Relaxed crystal structures

Th3Ni3Bi4 (I-43d), relaxed in HSEsol:
{"group": "I-43d", "cell": {"a": 9.664}, "sites": [["Th", "12a", 0.375, 0, 0.25], ["Ni", "12b", 0.875, 0, 0.25], ["Bi", "16c", 0.0818, 0.0818, 0.0818]]}

Zr3Ni4Bi4 (P-43m), relaxed in r2SCAN:
{"group": "P-43m", "cell": {"a": 6.186}, "sites": [["Zr", "3c", 0, 0.5, 0.5], ["Ni", "4e", 0.2587, 0.2587, 0.2587], ["Bi", "1b", 0.5, 0.5, 0.5], ["Bi", "3d", 0.5, 0, 0]]}

Zr3Ni4Bi4 (I-42m), relaxed in r2SCAN:
{"group": "I-42m", "cell": {"a": 6.206, "c": 12.223}, "sites": [["Zr", "2a", 0, 0, 0], ["Zr", "4d", 0, 0.5, 0.25], ["Ni", "8i", 0.2346, 0.2346, 0.1301], ["Bi", "4c", 0, 0.5, 0], ["Bi", "4e", 0, 0, 0.2682]]}

Hf3Ni4Bi4 (I-42m), relaxed in r2SCAN:
{"group": "I-42m", "cell": {"a": 6.172, "c": 12.145}, "sites": [["Hf", "2a", 0, 0, 0], ["Hf", "4d", 0, 0.5, 0.25], ["Ni", "8i", 0.2338, 0.2338, 0.1306], ["Bi", "4c", 0, 0.5, 0], ["Bi", "4e", 0, 0, 0.2687]]}

Ti3Ni4Bi4 (I-42m), relaxed in r2SCAN:
{"group": "I-42m", "cell": {"a": 6.024, "c": 11.876}, "sites": [["Ti", "2a", 0, 0, 0], ["Ti", "4d", 0, 0.5, 0.25], ["Ni", "8i", 0.2307, 0.2307, 0.1302], ["Bi", "4c", 0, 0.5, 0], ["Bi", "4e", 0, 0, 0.2703]]}

Th3Ni3Bi4 (R3m), relaxed in r2SCAN:
{"group": "R3m", "cell": {"a": 9.373, "c": 11.082}, "sites": [["Th", "9b", 0.1611, 0.8389, 0.3333], ["Ni", "9b", 0.8261, 0.1739, 0.9175], ["Bi", "3a", 0, 0, 0.5097], ["Bi", "9b", 0.8227, 0.1773, 0.1759]]}

Th3Ni3Bi4 (P4/nmm), relaxed in r2SCAN:
{"group": "P4/nmm", "origin": 2, "cell": {"a": 4.637, "c": 23.026}, "sites": [["Th", "2c", 0.25, 0.25, 0.9248], ["Th", "2c", 0.25, 0.25, 0.2143], ["Th", "2c", 0.25, 0.25, 0.6176], ["Ni", "2a", 0.75, 0.25, 0], ["Ni", "4f", 0.75, 0.25, 0.2944], ["Bi", "2c", 0.25, 0.25, 0.0721], ["Bi", "2c", 0.25, 0.25, 0.3588], ["Bi", "2c", 0.25, 0.25, 0.7746], ["Bi", "2b", 0.75, 0.25, 0.5]]}
